Relaxed surfaces of RhAl (P213)

Miller indices refer to the conventional cell with roughly a = 4.8 Å. A slab's termination, or an adsorbate's site, needn't be the most stable one. Unless it was free, the lattice is the bulk crystal's, which may come from another functional.

A (100) slab (12 Al and 12 Rh atoms), relaxed in r2SCAN:
24
Lattice="4.7892 0 0 0 4.7892 0 0 0 27.3188" pbc="T T F"
Al 0.767 1.678 7.319
Rh 1.621 4.05 7.298
Al 4.035 4.007 8.051
Rh 3.15 1.656 8.174
Rh 0.675 0.682 9.612
Al 1.651 3.128 9.598
Al 3.133 0.756 10.509
Rh 4.084 3.09 10.572
Al 0.757 1.652 12.006
Rh 1.714 4.093 11.96
Al 4.052 4.039 12.908
Rh 3.097 1.698 12.975
Rh 0.702 0.696 14.343
Al 1.657 3.145 14.411
Al 3.151 0.742 15.313
Rh 4.109 3.09 15.359
Rh 1.689 4.094 16.747
Al 0.738 1.639 16.809
Rh 3.069 1.712 17.707
Al 4.045 4.056 17.721
Rh 0.756 0.738 19.145
Al 1.641 3.177 19.268
Al 3.161 0.716 20
Rh 4.016 3.134 20.021

A (210) slab (20 Al and 20 Rh atoms), relaxed in r2SCAN:
40
Lattice="4.7892 0 0 0 10.709 0 0 0 23.5781" pbc="T T F"
Rh 1.691 3.278 7.274
Al 0.726 8.571 7.296
Al 1.693 0.752 7.479
Rh 0.705 6.073 7.467
Al 4.006 2.429 7.578
Rh 3.115 7.858 7.678
Al 3.107 5.315 7.784
Rh 4.11 10.606 7.838
Al 0.764 4.362 9.316
Rh 1.681 9.781 9.333
Rh 0.701 1.84 9.534
Al 1.643 7.126 9.557
Al 4.007 8.924 9.73
Rh 3.112 3.53 9.78
Al 3.157 1.002 9.997
Rh 4.072 6.287 9.958
Al 0.75 0.072 11.47
Rh 1.707 5.482 11.476
Rh 0.69 8.252 11.635
Al 1.666 2.873 11.726
Al 4.06 4.623 11.852
Rh 3.085 9.954 11.943
Rh 4.102 2.014 12.103
Al 3.144 7.424 12.108
Rh 1.677 1.209 13.621
Al 0.763 6.495 13.581
Rh 0.717 3.966 13.798
Al 1.613 9.281 13.848
Al 4.037 0.37 14.021
Rh 3.096 5.656 14.044
Rh 4.076 8.424 14.245
Al 3.158 3.134 14.262
Rh 1.715 7.599 15.74
Al 0.712 2.181 15.794
Rh 0.721 10.347 15.9
Al 1.611 5.067 16
Rh 3.1 1.423 16.111
Al 4.088 6.744 16.099
Rh 4.085 4.218 16.304
Al 3.121 9.635 16.282

A (111) slab (16 Al and 16 Rh atoms), relaxed in r2SCAN with the first 14 atoms held:
32
Lattice="6.773 0 0 3.3865 5.8656 0 0 0 25.1371" pbc="T T F"
Rh 2.675 0.411 10.833
Rh 5.08 2.112 10.833
Rh 2.404 3.343 10.833
Al 7.405 1.59 11.667
Al 4.447 4.523 11.667
Al 8.466 5.618 11.667
Rh 6.773 3.91 12.437
Al 3.386 1.955 12.7
Rh 1.693 0.156 13.598
Rh 5.791 1.388 13.598
Rh 2.675 4.321 13.598
Al 7.834 2.568 14.432
Al 5.08 3.663 14.432
Al 7.405 5.5 14.432
Al 0 0 7.337
Rh 6.135 2.333 8.115
Rh 8.458 4.147 8.115
Rh 5.726 5.251 8.115
Al 4.432 0.609 8.872
Al 1.698 1.723 8.872
Al 4.03 3.534 8.872
Rh 0 0 9.762
Al 6.773 3.91 9.946
Rh 3.386 1.955 15.269
Al 0 0 15.437
Rh 6.068 2.471 16.397
Rh 8.372 4.019 16.397
Rh 5.879 5.241 16.397
Al 4.54 0.594 17.076
Al 1.631 1.637 17.076
Al 3.988 3.635 17.076
Rh 0 0 17.819

A (110) slab (16 Al and 16 Rh atoms), relaxed in r2SCAN:
32
Lattice="4.7892 0 0 0 6.773 0 0 0 27.4575" pbc="T T F"
Al 1.685 1.627 7.33
Rh 4.085 1 7.884
Al 0.687 5.692 7.944
Rh 3.075 5.121 8.516
Rh 0.713 3.357 8.764
Al 3.144 2.792 9.438
Rh 1.719 0.661 9.552
Al 4.035 6.767 10.146
Al 1.655 5.032 10.553
Al 0.758 2.34 11.164
Rh 4.091 4.372 11.205
Rh 3.1 1.708 11.888
Rh 0.69 6.767 12.169
Rh 1.698 4.091 12.886
Al 3.137 6.143 12.886
Al 4.042 3.387 13.527
Al 1.648 1.693 13.93
Rh 4.093 0.989 14.572
Al 0.742 5.709 14.572
Rh 3.085 5.085 15.289
Rh 0.705 3.372 15.569
Rh 1.696 0.708 16.252
Al 3.152 2.739 16.293
Al 4.05 0.048 16.904
Al 1.641 5.085 17.311
Rh 4.113 4.419 17.905
Al 0.75 2.288 18.02
Rh 3.108 1.722 18.694
Rh 0.68 6.732 18.942
Al 3.081 6.16 19.514
Rh 1.691 4.08 19.573
Al 4.079 3.453 20.128
